Relaxed structures from a DFT study of a neutral Zn atom on Ga's site in clean GaN(0001)-2×2 with Ga adatoms

They can include metastable forms and reference structures, such as a clean host or a free molecule. Learned potentials proposed many of the starting structures, and made any amorphous part.

A slab (B3F9Ga62H9N60Zn, net moment 1 μB), relaxed in r2SCAN+rVV10 with the first 45 atoms held:
144
Lattice="11.0051 0 0 -5.5026 9.5307 0 0 0 27.5" pbc="T T F"
F 0.544 0.077 6
F 2.546 1.078 6
F 7.915 2.021 6
F 6.047 3.254 6
F 8.049 4.255 6
F 2.412 5.198 6
F 0.545 6.431 6
F 2.546 7.432 6
F -3.091 8.375 6
B 1.834 0 6.457
B 7.337 3.177 6.457
B 1.834 6.354 6.457
H 7.337 0 6.987
H -0.917 1.588 6.987
H 4.586 1.588 6.987
H 1.834 3.177 6.987
H -0.917 4.765 6.987
H 4.585 4.765 6.987
H -3.668 6.354 6.987
H -0.917 7.942 6.987
H 4.585 7.942 6.987
N 1.834 0 7.997
N 7.337 0 7.997
N -0.917 1.588 7.997
N 4.586 1.588 7.997
N 1.834 3.177 7.997
N 7.337 3.177 7.997
N -0.917 4.765 7.997
N 4.585 4.765 7.997
N -3.668 6.354 7.997
N 1.834 6.354 7.997
N -0.917 7.942 7.997
N 4.585 7.942 7.997
Ga 3.668 0 8.635
Ga 9.171 0 8.635
Ga 0.917 1.588 8.635
Ga 6.42 1.588 8.635
Ga -1.834 3.177 8.635
Ga 3.668 3.177 8.635
Ga 0.917 4.765 8.635
Ga 6.42 4.765 8.635
Ga -1.834 6.354 8.635
Ga 3.668 6.354 8.635
Ga -4.585 7.942 8.635
Ga 0.917 7.942 8.635
N 3.675 -0.001 10.579
N 9.171 0 10.57
N 0.914 1.595 10.575
N 6.417 1.583 10.579
N -1.828 3.177 10.579
N 3.668 3.178 10.571
N 0.915 4.76 10.579
N 6.416 4.771 10.575
N -1.834 6.354 10.57
N 3.674 6.353 10.579
N 0.914 7.947 10.575
N 6.417 7.936 10.579
Ga 1.832 0.002 11.212
Ga -0.914 1.589 11.229
Ga 4.586 1.587 11.229
Ga 1.831 3.175 11.23
Ga 7.335 3.18 11.212
Ga -0.916 4.765 11.229
Ga 4.589 4.767 11.23
Ga 1.833 6.357 11.215
Ga 7.334 6.351 11.229
Ga -0.913 7.943 11.229
Ga 4.586 7.941 11.229
Ga 1.831 9.527 11.23
N 1.83 0.005 13.16
N -0.913 1.587 13.17
N 4.585 1.59 13.168
N 1.833 3.172 13.172
N 7.334 3.183 13.16
N -0.917 4.767 13.169
N 4.59 4.764 13.172
N 7.336 6.349 13.17
N 1.831 6.36 13.165
N -0.91 7.941 13.17
N 4.584 7.943 13.169
N 1.832 9.524 13.17
Ga 9.168 0.002 13.812
Ga 0.917 1.587 13.834
Ga 6.425 1.59 13.803
Ga 3.668 3.178 13.813
Ga 9.168 3.176 13.805
Ga 0.921 4.767 13.808
Ga 6.421 4.765 13.834
Ga -1.834 6.357 13.812
Ga 3.665 6.352 13.808
Ga -4.583 7.944 13.805
Ga 0.917 7.942 13.84
Ga -1.838 9.527 13.803
N 9.166 0.005 15.747
N 6.43 1.589 15.736
N 3.667 3.18 15.75
N 9.169 3.174 15.74
N 0.925 4.765 15.746
N 3.665 6.347 15.746
N -1.835 6.361 15.747
N -4.582 7.942 15.74
N -1.84 9.523 15.736
N 0.915 1.589 15.801
N 6.42 4.768 15.801
N 0.916 7.944 15.808
Ga 7.35 0.03 16.422
Ga 4.592 1.578 16.382
Ga 10.054 1.589 16.411
Ga 1.846 3.2 16.409
Ga 7.353 3.151 16.41
Ga -0.917 4.766 16.39
Ga 4.559 4.767 16.41
Ga 1.848 6.329 16.418
Ga -3.652 6.383 16.411
Ga -0.95 7.946 16.422
Ga 4.585 7.943 16.39
Ga -3.654 9.504 16.41
N 4.598 1.566 18.256
N -0.909 4.767 18.26
N 4.58 7.936 18.26
N 7.344 0.037 18.394
N 10.051 1.589 18.383
N 1.853 3.192 18.395
N 7.357 3.163 18.375
N 4.563 4.756 18.395
N 1.847 6.331 18.389
N -3.65 6.386 18.383
N -0.953 7.955 18.394
N -3.666 9.507 18.374
Ga 0.905 1.582 18.699
Ga 6.431 4.773 18.699
Ga 0.912 7.951 18.7
Ga 3.712 3.102 19.043
Ga -1.821 3.203 19.134
Ga 0.894 4.768 19.147
Ga -1.814 6.338 19.136
Ga 3.678 6.375 19.147
Ga 6.39 7.944 19.135
Ga 3.672 9.506 19.135
Ga 3.649 0.038 19.18
Ga 6.397 1.624 19.184
Ga -0.925 4.765 20.79
Ga 4.588 7.949 20.79
Zn 4.721 1.348 20.915

A slab (B3F9Ga62H9N60Zn, net moment 1 μB), relaxed in r2SCAN+rVV10 with the first 45 atoms held:
144
Lattice="11.0051 0 0 -5.5026 9.5307 0 0 0 27.5" pbc="T T F"
F 0.544 0.077 6
F 2.546 1.078 6
F 7.915 2.021 6
F 6.047 3.254 6
F 8.049 4.255 6
F 2.412 5.198 6
F 0.545 6.431 6
F 2.546 7.432 6
F -3.091 8.375 6
B 1.834 0 6.457
B 7.337 3.177 6.457
B 1.834 6.354 6.457
H 7.337 0 6.987
H -0.917 1.588 6.987
H 4.586 1.588 6.987
H 1.834 3.177 6.987
H -0.917 4.765 6.987
H 4.585 4.765 6.987
H -3.668 6.354 6.987
H -0.917 7.942 6.987
H 4.585 7.942 6.987
N 1.834 0 7.997
N 7.337 0 7.997
N -0.917 1.588 7.997
N 4.586 1.588 7.997
N 1.834 3.177 7.997
N 7.337 3.177 7.997
N -0.917 4.765 7.997
N 4.585 4.765 7.997
N -3.668 6.354 7.997
N 1.834 6.354 7.997
N -0.917 7.942 7.997
N 4.585 7.942 7.997
Ga 3.668 0 8.635
Ga 9.171 0 8.635
Ga 0.917 1.588 8.635
Ga 6.42 1.588 8.635
Ga -1.834 3.177 8.635
Ga 3.668 3.177 8.635
Ga 0.917 4.765 8.635
Ga 6.42 4.765 8.635
Ga -1.834 6.354 8.635
Ga 3.668 6.354 8.635
Ga -4.585 7.942 8.635
Ga 0.917 7.942 8.635
N 3.675 0.001 10.579
N 9.17 0.001 10.57
N 0.914 1.595 10.576
N 6.416 1.583 10.579
N -1.829 3.177 10.578
N 3.668 3.177 10.571
N 0.916 4.759 10.579
N 6.415 4.771 10.576
N -1.834 6.355 10.57
N 3.675 6.352 10.579
N 0.914 7.948 10.575
N 6.417 7.937 10.578
Ga 1.833 0.003 11.213
Ga -0.914 1.59 11.228
Ga 4.585 1.589 11.232
Ga 1.833 3.174 11.233
Ga 7.335 3.179 11.213
Ga -0.916 4.764 11.227
Ga 4.588 4.765 11.233
Ga 1.833 6.356 11.213
Ga 7.334 6.351 11.228
Ga -0.914 7.944 11.229
Ga 4.586 7.941 11.227
Ga 1.831 9.528 11.229
N 1.832 0.005 13.161
N -0.913 1.588 13.167
N 4.584 1.592 13.174
N 1.835 3.171 13.176
N 7.333 3.181 13.161
N -0.918 4.767 13.165
N 4.589 4.762 13.176
N 7.335 6.35 13.167
N 1.831 6.359 13.161
N -0.912 7.943 13.17
N 4.585 7.943 13.165
N 1.831 9.526 13.17
Ga 9.169 0.002 13.807
Ga 0.916 1.586 13.833
Ga 6.423 1.59 13.808
Ga 3.667 3.178 13.829
Ga 9.168 3.175 13.803
Ga 0.92 4.768 13.805
Ga 6.422 4.765 13.833
Ga -1.835 6.356 13.807
Ga 3.665 6.353 13.805
Ga -4.583 7.944 13.804
Ga 0.918 7.94 13.835
Ga -1.838 9.529 13.808
N 9.167 0.005 15.739
N 6.427 1.589 15.746
N 9.167 3.174 15.739
N 0.92 4.768 15.74
N -1.836 6.36 15.739
N 3.665 6.353 15.74
N -4.581 7.944 15.739
N -1.838 9.524 15.746
N 0.91 1.584 15.795
N 3.666 3.18 15.774
N 6.427 4.769 15.795
N 0.918 7.941 15.802
Ga 7.355 0.022 16.411
Ga 4.593 1.575 16.402
Ga 10.051 1.588 16.41
Ga 1.827 3.2 16.417
Ga 7.353 3.156 16.409
Ga -0.919 4.767 16.389
Ga 4.569 4.783 16.417
Ga 1.85 6.326 16.414
Ga -3.65 6.386 16.41
Ga -0.945 7.938 16.411
Ga 4.585 7.945 16.389
Ga -3.659 9.506 16.409
N 4.626 1.517 18.295
N -0.931 4.772 18.258
N 4.587 7.957 18.258
N 7.36 0.018 18.382
N 10.036 1.587 18.379
N 1.778 3.196 18.383
N 7.351 3.162 18.382
N 4.597 4.823 18.383
N 1.851 6.325 18.385
N -3.641 6.398 18.379
N -0.944 7.931 18.382
N -3.662 9.511 18.382
Ga 0.89 1.584 18.701
Ga 6.437 4.787 18.701
Ga 0.919 7.939 18.7
Zn 3.682 3.154 18.852
Ga 3.664 0.005 19.118
Ga 6.418 1.595 19.118
Ga -1.82 3.204 19.137
Ga 0.881 4.764 19.133
Ga -1.821 6.331 19.138
Ga 3.688 6.384 19.132
Ga 6.389 7.944 19.138
Ga 3.681 9.508 19.137
Ga -0.921 4.77 20.792
Ga 4.582 7.947 20.792
Ga 4.663 1.453 20.858

A slab (B3F9Ga62H9N60Zn, net moment 1 μB), relaxed in r2SCAN+rVV10 with the first 45 atoms held:
144
Lattice="11.0051 0 0 -5.5026 9.5307 0 0 0 27.5" pbc="T T F"
F 0.544 0.077 6
F 2.546 1.078 6
F 7.915 2.021 6
F 6.047 3.254 6
F 8.049 4.255 6
F 2.412 5.198 6
F 0.545 6.431 6
F 2.546 7.432 6
F -3.091 8.375 6
B 1.834 0 6.457
B 7.337 3.177 6.457
B 1.834 6.354 6.457
H 7.337 0 6.987
H -0.917 1.588 6.987
H 4.586 1.588 6.987
H 1.834 3.177 6.987
H -0.917 4.765 6.987
H 4.585 4.765 6.987
H -3.668 6.354 6.987
H -0.917 7.942 6.987
H 4.585 7.942 6.987
N 1.834 0 7.997
N 7.337 0 7.997
N -0.917 1.588 7.997
N 4.586 1.588 7.997
N 1.834 3.177 7.997
N 7.337 3.177 7.997
N -0.917 4.765 7.997
N 4.585 4.765 7.997
N -3.668 6.354 7.997
N 1.834 6.354 7.997
N -0.917 7.942 7.997
N 4.585 7.942 7.997
Ga 3.668 0 8.635
Ga 9.171 0 8.635
Ga 0.917 1.588 8.635
Ga 6.42 1.588 8.635
Ga -1.834 3.177 8.635
Ga 3.668 3.177 8.635
Ga 0.917 4.765 8.635
Ga 6.42 4.765 8.635
Ga -1.834 6.354 8.635
Ga 3.668 6.354 8.635
Ga -4.585 7.942 8.635
Ga 0.917 7.942 8.635
N 3.675 0 10.579
N 9.17 0.001 10.57
N 0.914 1.595 10.574
N 6.417 1.583 10.58
N -1.828 3.177 10.578
N 3.668 3.177 10.571
N 0.916 4.759 10.579
N 6.415 4.771 10.576
N -1.834 6.355 10.57
N 3.674 6.352 10.579
N 0.914 7.948 10.575
N 6.417 7.937 10.578
Ga 1.832 0.003 11.214
Ga -0.913 1.59 11.229
Ga 4.586 1.588 11.231
Ga 1.832 3.174 11.232
Ga 7.336 3.179 11.213
Ga -0.916 4.764 11.228
Ga 4.588 4.766 11.231
Ga 1.832 6.356 11.214
Ga 7.334 6.352 11.228
Ga -0.914 7.944 11.23
Ga 4.586 7.941 11.227
Ga 1.832 9.528 11.23
N 1.83 0.007 13.16
N -0.912 1.587 13.166
N 4.584 1.59 13.174
N 1.833 3.171 13.173
N 7.335 3.182 13.162
N -0.916 4.767 13.166
N 4.589 4.762 13.175
N 1.831 6.359 13.163
N 7.336 6.35 13.168
N -0.912 7.942 13.171
N 4.584 7.944 13.166
N 1.833 9.525 13.171
Ga 9.172 0.004 13.812
Ga 0.914 1.587 13.843
Ga 6.425 1.59 13.803
Ga -1.833 3.173 13.806
Ga 3.663 3.178 13.818
Ga 0.921 4.765 13.808
Ga 6.423 4.766 13.829
Ga -1.834 6.355 13.808
Ga 3.665 6.354 13.804
Ga -4.583 7.946 13.805
Ga 0.918 7.941 13.835
Ga -1.842 9.527 13.807
N 9.168 0.005 15.742
N 6.43 1.589 15.745
N 9.171 3.174 15.737
N 0.923 4.763 15.742
N 3.665 6.349 15.742
N -1.835 6.36 15.742
N -4.583 7.946 15.736
N -1.843 9.524 15.746
N 0.909 1.589 15.799
N 3.665 3.177 15.764
N 6.423 4.771 15.796
N 0.918 7.941 15.803
Ga 7.359 0.022 16.408
Ga 4.591 1.575 16.359
Ga 10.058 1.589 16.449
Ga 1.825 3.192 16.436
Ga 7.362 3.16 16.398
Ga -0.916 4.764 16.389
Ga 4.565 4.775 16.394
Ga 1.849 6.322 16.414
Ga -3.651 6.392 16.407
Ga -0.947 7.939 16.407
Ga 4.586 7.946 16.388
Ga -3.672 9.513 16.437
N 4.597 1.571 18.275
N -0.909 4.768 18.259
N 4.579 7.938 18.259
N 7.335 0.026 18.388
N 9.982 1.59 18.379
N 1.864 3.244 18.393
N 7.348 3.176 18.371
N 4.578 4.773 18.391
N 1.853 6.337 18.381
N -3.645 6.383 18.375
N -0.939 7.942 18.388
N -3.653 9.46 18.372
Ga 6.439 4.788 18.696
Ga 0.92 7.937 18.696
Zn 0.884 1.584 18.779
Ga 3.673 3.152 18.911
Ga 6.439 1.621 19.083
Ga -1.804 3.191 19.122
Ga 0.898 4.768 19.136
Ga -1.82 6.327 19.144
Ga 6.393 7.948 19.121
Ga -1.885 9.527 19.054
Ga 3.689 9.521 19.123
Ga 3.673 6.389 19.158
Ga 4.678 1.412 20.782
Ga -0.918 4.758 20.787
Ga 4.594 7.961 20.788

A slab (B3F9Ga62H9N60Zn, net moment 1 μB), relaxed in r2SCAN+rVV10 with the first 45 atoms held:
144
Lattice="11.0051 0 0 -5.5026 9.5307 0 0 0 27.5" pbc="T T F"
F 0.544 0.077 6
F 2.546 1.078 6
F 7.915 2.021 6
F 6.047 3.254 6
F 8.049 4.255 6
F 2.412 5.198 6
F 0.545 6.431 6
F 2.546 7.432 6
F -3.091 8.375 6
B 1.834 0 6.457
B 7.337 3.177 6.457
B 1.834 6.354 6.457
H 7.337 0 6.987
H -0.917 1.588 6.987
H 4.586 1.588 6.987
H 1.834 3.177 6.987
H -0.917 4.765 6.987
H 4.585 4.765 6.987
H -3.668 6.354 6.987
H -0.917 7.942 6.987
H 4.585 7.942 6.987
N 1.834 0 7.997
N 7.337 0 7.997
N -0.917 1.588 7.997
N 4.586 1.588 7.997
N 1.834 3.177 7.997
N 7.337 3.177 7.997
N -0.917 4.765 7.997
N 4.585 4.765 7.997
N -3.668 6.354 7.997
N 1.834 6.354 7.997
N -0.917 7.942 7.997
N 4.585 7.942 7.997
Ga 3.668 0 8.635
Ga 9.171 0 8.635
Ga 0.917 1.588 8.635
Ga 6.42 1.588 8.635
Ga -1.834 3.177 8.635
Ga 3.668 3.177 8.635
Ga 0.917 4.765 8.635
Ga 6.42 4.765 8.635
Ga -1.834 6.354 8.635
Ga 3.668 6.354 8.635
Ga -4.585 7.942 8.635
Ga 0.917 7.942 8.635
N 3.675 0 10.579
N 9.17 0.001 10.57
N 0.913 1.595 10.575
N 6.416 1.583 10.579
N -1.828 3.176 10.578
N 3.668 3.177 10.571
N 0.915 4.76 10.579
N 6.416 4.772 10.575
N -1.835 6.355 10.57
N 3.674 6.353 10.579
N 0.914 7.947 10.574
N 6.417 7.936 10.578
Ga 1.833 0.003 11.212
Ga -0.914 1.59 11.229
Ga 4.586 1.587 11.237
Ga 1.833 3.174 11.231
Ga 7.335 3.179 11.212
Ga -0.916 4.764 11.226
Ga 4.588 4.765 11.231
Ga 1.833 6.357 11.213
Ga 7.334 6.351 11.229
Ga -0.913 7.944 11.229
Ga 4.586 7.941 11.226
Ga 1.83 9.528 11.229
N 1.828 0.006 13.159
N -0.915 1.587 13.172
N 4.585 1.589 13.176
N 1.831 3.171 13.172
N 7.335 3.186 13.158
N -0.917 4.767 13.166
N 4.592 4.765 13.172
N 1.831 6.359 13.165
N 7.337 6.351 13.172
N -0.909 7.939 13.168
N 4.584 7.943 13.166
N 1.833 9.522 13.168
Ga 9.167 0 13.808
Ga 0.917 1.586 13.828
Ga 6.426 1.59 13.819
Ga 3.668 3.178 13.831
Ga 9.167 3.177 13.802
Ga 0.919 4.766 13.802
Ga 6.422 4.764 13.829
Ga -1.833 6.357 13.808
Ga 3.666 6.352 13.802
Ga -4.584 7.946 13.802
Ga 0.917 7.942 13.834
Ga -1.839 9.526 13.819
N 6.493 1.59 15.732
N -1.826 3.181 15.741
N 0.911 4.773 15.743
N -1.835 6.347 15.746
N 3.664 6.363 15.743
N 6.412 7.937 15.741
N -1.872 9.469 15.733
N 3.675 9.528 15.746
N 0.91 1.588 15.806
N 3.637 3.232 15.752
N 6.424 4.771 15.807
N 0.918 7.94 15.812
Ga 7.353 0.035 16.396
Zn 4.596 1.572 16.35
Ga 10.049 1.589 16.395
Ga 7.356 3.146 16.389
Ga 1.843 3.206 16.378
Ga -0.918 4.766 16.384
Ga 4.555 4.773 16.378
Ga 1.851 6.325 16.401
Ga -3.649 6.388 16.396
Ga -0.955 7.945 16.395
Ga 4.585 7.943 16.384
Ga -3.652 9.499 16.388
N 4.606 1.555 18.349
N -0.91 4.765 18.262
N 4.582 7.935 18.263
N 7.352 0.028 18.393
N 10.047 1.588 18.377
N 1.843 3.194 18.394
N 7.36 3.166 18.381
N 4.566 4.765 18.394
N 1.851 6.325 18.382
N -3.647 6.389 18.379
N -0.949 7.942 18.393
N -3.671 9.505 18.38
Ga 0.897 1.582 18.677
Ga 6.436 4.779 18.677
Ga 0.918 7.941 18.676
Ga 3.696 3.128 18.914
Ga 3.644 0.007 19.087
Ga 6.427 1.613 19.098
Ga -1.811 3.203 19.134
Ga 0.889 4.776 19.146
Ga -1.818 6.326 19.135
Ga 3.674 6.384 19.146
Ga 6.385 7.935 19.137
Ga 3.684 9.503 19.133
Ga -0.923 4.763 20.799
Ga 4.587 7.948 20.799
Ga 4.692 1.394 20.869

A slab (B3F9Ga62H9N60Zn, net moment 1 μB), relaxed in r2SCAN+rVV10 with the first 45 atoms held:
144
Lattice="11.0051 0 0 -5.5026 9.5307 0 0 0 27.5" pbc="T T F"
F 0.544 0.077 6
F 2.546 1.078 6
F 7.915 2.021 6
F 6.047 3.254 6
F 8.049 4.255 6
F 2.412 5.198 6
F 0.545 6.431 6
F 2.546 7.432 6
F -3.091 8.375 6
B 1.834 0 6.457
B 7.337 3.177 6.457
B 1.834 6.354 6.457
H 7.337 0 6.987
H -0.917 1.588 6.987
H 4.586 1.588 6.987
H 1.834 3.177 6.987
H -0.917 4.765 6.987
H 4.585 4.765 6.987
H -3.668 6.354 6.987
H -0.917 7.942 6.987
H 4.585 7.942 6.987
N 1.834 0 7.997
N 7.337 0 7.997
N -0.917 1.588 7.997
N 4.586 1.588 7.997
N 1.834 3.177 7.997
N 7.337 3.177 7.997
N -0.917 4.765 7.997
N 4.585 4.765 7.997
N -3.668 6.354 7.997
N 1.834 6.354 7.997
N -0.917 7.942 7.997
N 4.585 7.942 7.997
Ga 3.668 0 8.635
Ga 9.171 0 8.635
Ga 0.917 1.588 8.635
Ga 6.42 1.588 8.635
Ga -1.834 3.177 8.635
Ga 3.668 3.177 8.635
Ga 0.917 4.765 8.635
Ga 6.42 4.765 8.635
Ga -1.834 6.354 8.635
Ga 3.668 6.354 8.635
Ga -4.585 7.942 8.635
Ga 0.917 7.942 8.635
N 3.675 0 10.579
N 9.17 0.001 10.571
N 0.914 1.595 10.575
N 6.417 1.583 10.58
N -1.829 3.176 10.578
N 3.667 3.177 10.571
N 0.916 4.759 10.578
N 6.416 4.771 10.576
N -1.834 6.355 10.57
N 3.675 6.353 10.578
N 0.913 7.948 10.575
N 6.417 7.937 10.579
Ga 1.832 0.005 11.213
Ga -0.912 1.59 11.229
Ga 4.585 1.588 11.23
Ga 1.832 3.174 11.239
Ga 7.336 3.179 11.212
Ga -0.915 4.764 11.226
Ga 4.587 4.765 11.231
Ga 1.833 6.355 11.213
Ga 7.335 6.352 11.227
Ga -0.913 7.944 11.23
Ga 4.585 7.941 11.226
Ga 1.831 9.528 11.229
N 1.831 0.006 13.16
N -0.913 1.588 13.168
N 4.585 1.588 13.17
N 1.834 3.172 13.178
N 7.333 3.182 13.164
N -0.919 4.766 13.161
N 4.59 4.765 13.172
N 7.336 6.349 13.168
N 1.832 6.362 13.159
N -0.91 7.94 13.174
N 4.584 7.944 13.166
N 1.831 9.525 13.172
Ga 9.171 0.004 13.806
Ga 6.423 1.589 13.801
Ga -1.832 3.177 13.801
Ga 3.665 3.178 13.832
Ga 0.919 4.768 13.821
Ga 6.42 4.766 13.827
Ga -1.833 6.352 13.807
Ga 3.663 6.352 13.801
Ga -4.583 7.945 13.797
Ga 0.92 7.938 13.836
Ga -1.839 9.528 13.799
Ga 0.916 1.59 13.854
N 6.438 1.585 15.748
N -1.835 3.176 15.74
N 0.891 4.815 15.73
N 3.664 6.349 15.744
N -1.843 6.362 15.745
N 6.419 7.932 15.735
N -1.839 9.522 15.745
N 3.656 9.527 15.743
N 0.881 1.536 15.797
N 3.725 3.176 15.754
N 6.433 4.774 15.803
N 0.918 7.95 15.813
Ga 4.59 1.584 16.347
Ga 7.356 0.021 16.398
Ga 10.059 1.585 16.395
Zn 1.832 3.206 16.413
Ga 7.361 3.159 16.386
Ga -0.903 4.769 16.383
Ga 4.562 4.765 16.376
Ga 1.842 6.31 16.403
Ga -3.651 6.389 16.394
Ga -0.948 7.937 16.394
Ga 4.584 7.942 16.376
Ga -3.673 9.508 16.383
N 4.597 1.571 18.275
N -0.913 4.774 18.267
N 4.579 7.944 18.256
N 7.349 0.032 18.389
N 10.047 1.596 18.379
N 7.361 3.173 18.371
N 4.572 4.772 18.394
N 1.85 6.331 18.39
N -3.655 6.399 18.371
N -0.95 7.948 18.384
N -3.672 9.511 18.369
N 1.841 3.206 18.551
Ga 0.903 1.602 18.68
Ga 6.439 4.789 18.681
Ga 0.917 7.941 18.68
Ga 3.686 3.15 18.913
Ga 3.635 0.002 19.077
Ga 6.435 1.621 19.071
Ga -1.805 3.215 19.138
Ga -1.834 6.334 19.14
Ga 3.674 6.392 19.141
Ga 6.382 7.947 19.126
Ga 3.69 9.514 19.13
Ga 0.878 4.792 19.169
Ga 4.688 1.417 20.801
Ga -0.942 4.797 20.812
Ga 4.589 7.953 20.794

A slab (B3F9Ga62H9N60Zn, net moment 1 μB), relaxed in r2SCAN+rVV10 with the first 45 atoms held:
144
Lattice="11.0051 0 0 -5.5026 9.5307 0 0 0 27.5" pbc="T T F"
F 0.544 0.077 6
F 2.546 1.078 6
F 7.915 2.021 6
F 6.047 3.254 6
F 8.049 4.255 6
F 2.412 5.198 6
F 0.545 6.431 6
F 2.546 7.432 6
F -3.091 8.375 6
B 1.834 0 6.457
B 7.337 3.177 6.457
B 1.834 6.354 6.457
H 7.337 0 6.987
H -0.917 1.588 6.987
H 4.586 1.588 6.987
H 1.834 3.177 6.987
H -0.917 4.765 6.987
H 4.585 4.765 6.987
H -3.668 6.354 6.987
H -0.917 7.942 6.987
H 4.585 7.942 6.987
N 1.834 0 7.997
N 7.337 0 7.997
N -0.917 1.588 7.997
N 4.586 1.588 7.997
N 1.834 3.177 7.997
N 7.337 3.177 7.997
N -0.917 4.765 7.997
N 4.585 4.765 7.997
N -3.668 6.354 7.997
N 1.834 6.354 7.997
N -0.917 7.942 7.997
N 4.585 7.942 7.997
Ga 3.668 0 8.635
Ga 9.171 0 8.635
Ga 0.917 1.588 8.635
Ga 6.42 1.588 8.635
Ga -1.834 3.177 8.635
Ga 3.668 3.177 8.635
Ga 0.917 4.765 8.635
Ga 6.42 4.765 8.635
Ga -1.834 6.354 8.635
Ga 3.668 6.354 8.635
Ga -4.585 7.942 8.635
Ga 0.917 7.942 8.635
N 9.17 0.001 10.572
N 0.913 1.592 10.573
N 6.42 1.583 10.577
N -1.827 3.177 10.581
N 3.668 3.177 10.571
N 0.914 4.762 10.577
N 6.419 4.771 10.573
N -1.834 6.355 10.572
N 3.672 6.355 10.577
N 0.913 7.949 10.578
N 6.416 7.935 10.581
N -1.83 9.528 10.577
Ga 1.834 0.004 11.208
Ga 7.333 0 11.227
Ga -0.912 1.589 11.226
Ga 4.585 1.589 11.242
Ga 1.833 3.174 11.244
Ga 7.333 3.179 11.208
Ga -0.913 4.765 11.225
Ga 4.588 4.765 11.244
Ga 7.333 6.349 11.226
Ga 1.834 6.355 11.209
Ga -0.915 7.946 11.227
Ga 4.584 7.939 11.225
N 1.83 0.005 13.166
N 4.616 1.536 13.157
N 10.081 1.583 13.174
N 1.771 3.172 13.16
N 7.334 3.183 13.166
N -0.927 4.772 13.17
N 4.621 4.818 13.16
N -3.66 6.357 13.174
N 1.831 6.36 13.167
N -0.91 7.93 13.177
N 4.585 7.954 13.17
N 1.841 9.518 13.177
Ga 3.674 0.006 13.781
Ga 9.17 0.001 13.796
Ga 0.919 1.6 13.808
Ga 6.412 1.587 13.781
Zn 3.667 3.179 13.812
Ga 9.168 3.177 13.785
Ga 0.922 4.756 13.784
Ga 6.409 4.77 13.808
Ga 3.674 6.345 13.784
Ga -1.834 6.355 13.796
Ga -4.584 7.945 13.785
Ga 0.919 7.939 13.818
N 9.167 0.004 15.747
N 6.43 1.588 15.746
N 9.168 3.177 15.737
N 0.917 4.768 15.744
N -1.835 6.359 15.747
N 3.666 6.355 15.744
N -4.584 7.945 15.737
N -1.839 9.522 15.746
N 0.907 1.588 15.809
N 6.425 4.774 15.808
N 0.918 7.941 15.815
N 3.667 3.18 15.859
Ga 4.589 1.582 16.338
Ga 7.355 0.025 16.388
Ga 10.048 1.591 16.388
Ga 1.839 3.203 16.371
Ga 7.354 3.159 16.376
Ga -0.917 4.767 16.374
Ga 4.56 4.774 16.371
Ga 1.853 6.321 16.394
Ga -3.651 6.39 16.388
Ga -0.948 7.939 16.388
Ga 4.584 7.943 16.374
Ga -3.661 9.507 16.377
N 4.605 1.555 18.283
N -0.913 4.769 18.258
N 4.58 7.941 18.258
N 7.35 0.029 18.387
N 10.041 1.592 18.375
N 1.829 3.195 18.413
N 7.359 3.169 18.371
N 4.573 4.779 18.413
N 1.851 6.325 18.384
N -3.648 6.396 18.375
N -0.949 7.946 18.387
N -3.673 9.507 18.371
Ga 0.889 1.582 18.676
Ga 6.44 4.787 18.676
Ga 0.919 7.938 18.67
Ga 3.688 3.144 18.868
Ga 6.437 1.616 19.073
Ga -1.81 3.209 19.129
Ga 0.881 4.782 19.149
Ga -1.823 6.329 19.129
Ga 3.672 6.394 19.149
Ga 6.381 7.938 19.128
Ga -1.867 9.528 19.079
Ga 3.685 9.509 19.13
Ga 4.681 1.423 20.804
Ga -0.932 4.773 20.8
Ga 4.587 7.959 20.8
